Relaxed structures from a DFT study of the etch step CH3Cl(g) → CH3 (on 1 O) + Cl (on 1 Ti) (CH3Cl breaking its C-Cl bond) on bare anatase TiO2(001)

They can include metastable forms and reference structures, such as a clean host or a free molecule. Learned potentials proposed many of the starting structures, and made any amorphous part.

A slab (CClH3O72Ti36), relaxed in r2SCAN+rVV10 with the first 54 atoms held:
113
Lattice="11.3252 0 0 0 11.3252 0 0 0 25" pbc="T T F"
O 3.769 2.027 6
O 7.544 2.027 6
O 11.319 2.027 6
O 3.769 5.802 6
O 7.544 5.802 6
O 11.319 5.802 6
O 3.769 9.577 6
O 7.544 9.577 6
O 11.319 9.577 6
Ti 3.769 3.681 6.552
Ti 7.544 3.681 6.552
Ti 11.319 3.681 6.552
Ti 3.769 7.456 6.552
Ti 7.544 7.456 6.552
Ti 11.319 7.456 6.552
Ti 3.769 11.231 6.552
Ti 7.544 11.231 6.552
Ti 11.319 11.231 6.552
O 1.882 0.134 6.915
O 5.657 0.134 6.915
O 9.432 0.134 6.915
O 1.882 3.909 6.915
O 5.657 3.909 6.915
O 9.432 3.909 6.915
O 1.882 7.684 6.915
O 5.657 7.684 6.915
O 9.432 7.684 6.915
O 3.769 3.637 8.476
O 7.544 3.637 8.476
O 11.319 3.637 8.476
O 3.769 7.412 8.476
O 7.544 7.412 8.476
O 11.319 7.412 8.476
O 3.769 11.187 8.476
O 7.544 11.187 8.476
O 11.319 11.187 8.476
Ti 1.881 3.761 8.87
Ti 5.657 3.761 8.87
Ti 9.432 3.761 8.87
Ti 1.881 7.536 8.87
Ti 5.657 7.536 8.87
Ti 9.432 7.536 8.87
Ti 1.881 11.311 8.87
Ti 5.657 11.311 8.87
Ti 9.432 11.311 8.87
O 1.881 1.839 9.29
O 5.657 1.839 9.29
O 9.432 1.839 9.29
O 1.881 5.614 9.29
O 5.657 5.614 9.29
O 9.432 5.614 9.29
O 1.881 9.389 9.29
O 5.657 9.389 9.29
O 9.432 9.389 9.29
O 1.904 7.507 10.846
O 9.408 7.509 10.843
O 1.828 3.717 10.869
O 5.658 3.714 10.855
O 9.493 3.716 10.869
O 5.658 7.502 10.859
O 1.91 11.277 10.854
O 5.662 11.291 10.858
O 9.412 11.277 10.855
Ti 1.868 1.874 11.27
Ti 5.667 1.877 11.29
Ti 9.461 1.875 11.271
Ti 1.84 5.648 11.294
Ti 5.659 5.647 11.275
Ti 9.467 5.651 11.291
Ti 1.899 9.41 11.26
Ti 5.659 9.427 11.27
Ti 9.414 9.41 11.26
O 11.32 9.279 11.644
O 0.002 1.634 11.688
O 3.751 1.779 11.693
O 7.58 1.784 11.701
O 3.774 5.484 11.661
O 7.538 5.478 11.659
O 11.317 5.591 11.672
O 3.78 9.299 11.665
O 7.531 9.303 11.665
O 5.664 2.028 13.241
O 5.658 5.815 13.233
O 1.911 5.917 13.2
O 9.391 5.942 13.188
O 9.423 9.544 13.205
O 1.888 9.559 13.209
O 5.654 9.634 13.229
O 1.818 2.046 13.284
O 9.519 2.044 13.292
Ti 0.002 1.569 13.628
Ti 3.764 1.837 13.601
Ti 7.571 1.845 13.611
Ti 3.762 5.593 13.565
Ti 7.552 5.584 13.57
Ti 3.777 9.365 13.59
Ti 7.535 9.372 13.597
Ti 11.317 9.387 13.552
Ti 11.309 5.984 13.703
O 7.578 3.922 14.13
O 3.799 7.721 14.145
O 11.291 11.245 14.135
O 3.742 0.19 14.164
O 7.581 0.194 14.168
O 3.735 3.93 14.151
O 7.505 7.736 14.156
O 11.32 7.825 14.36
O 11.283 4.703 14.736
H 2.008 3.52 15.725
Cl 0.27 1.977 16.194
C 1.453 3.27 16.624
H 0.878 4.123 16.962
H 2.079 2.84 17.4

A slab (CClH3O72Ti36), relaxed in r2SCAN+rVV10 with the first 54 atoms held:
113
Lattice="11.3252 0 0 0 11.3252 0 0 0 25" pbc="T T F"
O 3.769 2.027 6
O 7.544 2.027 6
O 11.319 2.027 6
O 3.769 5.802 6
O 7.544 5.802 6
O 11.319 5.802 6
O 3.769 9.577 6
O 7.544 9.577 6
O 11.319 9.577 6
Ti 3.769 3.681 6.552
Ti 7.544 3.681 6.552
Ti 11.319 3.681 6.552
Ti 3.769 7.456 6.552
Ti 7.544 7.456 6.552
Ti 11.319 7.456 6.552
Ti 3.769 11.231 6.552
Ti 7.544 11.231 6.552
Ti 11.319 11.231 6.552
O 1.882 0.134 6.915
O 5.657 0.134 6.915
O 9.432 0.134 6.915
O 1.882 3.909 6.915
O 5.657 3.909 6.915
O 9.432 3.909 6.915
O 1.882 7.684 6.915
O 5.657 7.684 6.915
O 9.432 7.684 6.915
O 3.769 3.637 8.476
O 7.544 3.637 8.476
O 11.319 3.637 8.476
O 3.769 7.412 8.476
O 7.544 7.412 8.476
O 11.319 7.412 8.476
O 3.769 11.187 8.476
O 7.544 11.187 8.476
O 11.319 11.187 8.476
Ti 1.881 3.761 8.87
Ti 5.657 3.761 8.87
Ti 9.432 3.761 8.87
Ti 1.881 7.536 8.87
Ti 5.657 7.536 8.87
Ti 9.432 7.536 8.87
Ti 1.881 11.311 8.87
Ti 5.657 11.311 8.87
Ti 9.432 11.311 8.87
O 1.881 1.839 9.29
O 5.657 1.839 9.29
O 9.432 1.839 9.29
O 1.881 5.614 9.29
O 5.657 5.614 9.29
O 9.432 5.614 9.29
O 1.881 9.389 9.29
O 5.657 9.389 9.29
O 9.432 9.389 9.29
O 1.896 7.508 10.845
O 9.406 7.507 10.847
O 1.818 3.717 10.869
O 5.649 3.715 10.856
O 9.484 3.717 10.868
O 5.653 7.502 10.86
O 1.905 11.276 10.853
O 5.647 11.29 10.858
O 9.396 11.275 10.852
Ti 1.854 1.874 11.268
Ti 5.648 1.876 11.29
Ti 9.443 1.872 11.269
Ti 5.652 5.647 11.277
Ti 9.467 5.648 11.295
Ti 1.84 5.651 11.294
Ti 1.894 9.411 11.26
Ti 5.651 9.427 11.27
Ti 9.409 9.41 11.259
O 11.314 9.287 11.644
O 11.314 1.623 11.678
O 3.734 1.782 11.7
O 7.559 1.78 11.694
O 3.771 5.485 11.662
O 7.536 5.48 11.664
O 11.316 5.589 11.682
O 3.776 9.3 11.665
O 7.529 9.301 11.665
O 5.648 2.019 13.241
O 5.654 5.816 13.237
O 1.914 5.936 13.196
O 9.394 5.92 13.203
O 1.882 9.565 13.208
O 5.653 9.647 13.227
O 9.421 9.57 13.209
O 1.795 2.041 13.285
O 9.497 2.034 13.265
Ti 11.312 1.57 13.618
Ti 3.744 1.844 13.609
Ti 7.553 1.849 13.606
Ti 3.757 5.585 13.571
Ti 7.55 5.576 13.569
Ti 3.773 9.38 13.594
Ti 7.531 9.376 13.593
Ti 11.315 9.397 13.553
Ti 11.319 5.976 13.712
O 3.734 3.921 14.127
O 7.569 3.909 14.129
O 7.509 7.74 14.15
O 3.726 0.194 14.175
O 7.581 0.206 14.194
O 3.8 7.744 14.156
O 11.317 11.256 14.178
O 11.313 7.834 14.355
O 0.012 4.689 14.739
Cl 11.107 2.343 16.074
H 9.874 0.366 16.503
H 0.296 0.148 16.825
C 10.764 0.801 16.946
H 10.606 1.072 17.985

A slab (CClH3O72Ti36), relaxed in r2SCAN+rVV10 with the first 54 atoms held:
113
Lattice="11.3252 0 0 0 11.3252 0 0 0 25" pbc="T T F"
O 3.769 2.027 6
O 7.544 2.027 6
O 11.319 2.027 6
O 3.769 5.802 6
O 7.544 5.802 6
O 11.319 5.802 6
O 3.769 9.577 6
O 7.544 9.577 6
O 11.319 9.577 6
Ti 3.769 3.681 6.552
Ti 7.544 3.681 6.552
Ti 11.319 3.681 6.552
Ti 3.769 7.456 6.552
Ti 7.544 7.456 6.552
Ti 11.319 7.456 6.552
Ti 3.769 11.231 6.552
Ti 7.544 11.231 6.552
Ti 11.319 11.231 6.552
O 1.882 0.134 6.915
O 5.657 0.134 6.915
O 9.432 0.134 6.915
O 1.882 3.909 6.915
O 5.657 3.909 6.915
O 9.432 3.909 6.915
O 1.882 7.684 6.915
O 5.657 7.684 6.915
O 9.432 7.684 6.915
O 3.769 3.637 8.476
O 7.544 3.637 8.476
O 11.319 3.637 8.476
O 3.769 7.412 8.476
O 7.544 7.412 8.476
O 11.319 7.412 8.476
O 3.769 11.187 8.476
O 7.544 11.187 8.476
O 11.319 11.187 8.476
Ti 1.881 3.761 8.87
Ti 5.657 3.761 8.87
Ti 9.432 3.761 8.87
Ti 1.881 7.536 8.87
Ti 5.657 7.536 8.87
Ti 9.432 7.536 8.87
Ti 1.881 11.311 8.87
Ti 5.657 11.311 8.87
Ti 9.432 11.311 8.87
O 1.881 1.839 9.29
O 5.657 1.839 9.29
O 9.432 1.839 9.29
O 1.881 5.614 9.29
O 5.657 5.614 9.29
O 9.432 5.614 9.29
O 1.881 9.389 9.29
O 5.657 9.389 9.29
O 9.432 9.389 9.29
O 1.905 7.504 10.849
O 9.405 7.505 10.848
O 1.872 3.725 10.86
O 5.657 3.72 10.856
O 9.444 3.724 10.862
O 5.655 7.502 10.858
O 1.871 11.277 10.86
O 5.661 11.28 10.858
O 9.445 11.278 10.861
Ti 1.864 1.876 11.284
Ti 5.662 1.876 11.282
Ti 9.46 1.877 11.288
Ti 1.878 5.649 11.272
Ti 5.655 5.648 11.271
Ti 9.428 5.651 11.27
Ti 1.884 9.42 11.269
Ti 5.657 9.426 11.272
Ti 9.424 9.422 11.27
O 11.316 5.567 11.64
O 3.767 1.748 11.677
O 7.559 1.753 11.687
O 11.323 1.758 11.7
O 3.773 5.506 11.662
O 7.535 5.505 11.659
O 3.771 9.303 11.666
O 7.539 9.305 11.666
O 11.318 9.266 11.658
O 1.874 2.011 13.248
O 5.658 2.024 13.242
O 1.891 5.835 13.211
O 5.655 5.796 13.229
O 9.412 5.845 13.206
O 1.882 9.545 13.226
O 9.427 9.54 13.223
O 5.653 9.576 13.23
O 9.458 2.005 13.27
Ti 3.769 1.783 13.591
Ti 7.556 1.791 13.598
Ti 3.767 5.582 13.582
Ti 7.542 5.569 13.582
Ti 11.311 5.656 13.575
Ti 3.77 9.337 13.587
Ti 7.539 9.343 13.593
Ti 11.316 9.324 13.572
Ti 0.003 1.73 13.67
O 11.301 0.033 14.074
O 3.765 0.13 14.144
O 7.557 3.918 14.144
O 11.303 4.035 14.143
O 3.778 7.684 14.15
O 7.548 0.136 14.153
O 3.742 3.934 14.176
O 7.527 7.696 14.155
O 11.317 7.683 14.195
H 2 3.733 15.921
Cl 0.626 1.844 16.246
C 1.296 3.45 16.699
H 0.466 4.145 16.751
H 1.778 3.316 17.662
